Relaxed structures: In0.25Al0.1875Ga0.5625As/AlAs0.75Sb0.25 on GaAs(001)

Each layer is strained to the substrate's lattice, and an alloy is one quasirandom cell.

A superlattice of the two layers (Al29As42Ga12In7Sb6), relaxed in r2SCAN:
96
Lattice="7.9917 0 0 0 7.9917 0 0 0 35.3565" pbc="T T T"
Ga 7.971 4.006 0.617
Ga 4.03 3.941 0.746
In 0 7.976 0.7
In 4.008 0.071 0.817
As 1.962 4.058 2.065
As 6.048 3.973 2.168
As 1.967 7.9 2.344
As 6.037 0.012 2.407
In 1.942 2.064 3.725
Al 6.047 2.051 3.718
Ga 1.971 5.905 3.685
Al 6.019 5.931 3.678
As 4.093 2.104 5.143
As 3.997 5.87 5.053
As 7.988 5.958 5.164
As 7.893 1.999 5.297
Ga 4.009 4.01 6.614
Ga 7.981 4.011 6.644
In 4.009 7.962 6.604
Ga 7.983 7.947 6.651
As 2.005 3.997 8.024
As 5.988 4.003 8.04
As 1.92 7.984 8.152
As 6.078 7.973 8.173
Ga 1.984 2.046 9.508
Al 6.009 2.044 9.501
Ga 1.985 5.941 9.507
Ga 6.006 5.935 9.501
As 4.002 2.095 10.901
As 7.986 2.115 10.935
As 4.009 5.902 10.882
As 7.977 5.881 10.915
Ga 4.008 4.016 12.419
In 4.032 7.98 12.41
In 7.953 7.982 12.419
Ga 7.979 4.013 12.462
As 2.011 4.087 13.84
As 5.98 4.001 13.915
As 2.001 7.891 13.963
As 5.986 0.004 14.098
In 2.018 2.014 15.399
Al 5.978 2.041 15.415
Ga 2.001 5.976 15.405
Al 5.987 5.958 15.42
As 0.004 5.988 16.841
As 7.902 1.998 16.889
As 3.988 5.991 16.856
As 4.09 1.998 16.95
Al 0.062 3.99 18.247
Al 7.971 0.003 18.291
Al 3.924 4.016 18.291
Al 4.019 7.971 18.336
As 1.979 0.019 19.705
As 1.973 3.97 19.737
As 6.018 0.009 19.791
Sb 6.01 4.004 19.833
Al 1.914 6 21.098
Al 1.989 1.984 21.188
Al 6.114 6.113 21.314
Al 5.998 1.899 21.358
As 0.06 1.982 22.707
As 3.932 1.978 22.698
As 0.093 6.013 22.724
Sb 3.941 6.008 22.718
Al 0.103 3.991 24.134
Al 0.122 0.008 24.152
Al 3.868 0.103 24.241
Al 3.886 3.889 24.221
As 1.969 0.019 25.723
Sb 6.012 0.015 25.705
As 1.971 3.983 25.724
Sb 6.012 3.984 25.717
Al 1.993 6.017 27.138
Al 1.98 1.983 27.154
Al 6.006 1.993 27.371
Al 5.99 6.003 27.352
As 0.07 1.97 28.666
As 3.925 1.972 28.662
As 0.064 6.031 28.673
As 3.924 6.031 28.668
Al 0.124 3.984 30.014
Al 3.861 3.999 30.028
Al 0.037 0.025 30.143
Al 3.956 0.01 30.154
As 6.003 0.051 31.547
Sb 5.997 3.975 31.492
As 1.987 0.029 31.628
As 1.982 3.975 31.568
Al 1.914 5.973 32.968
Al 6.098 6.083 32.979
Al 5.983 1.945 33.119
Al 2.001 2.028 33.071
As 0.006 2.06 34.497
As 3.983 2.067 34.531
As 0.001 5.931 34.464
Sb 4.014 5.944 34.491
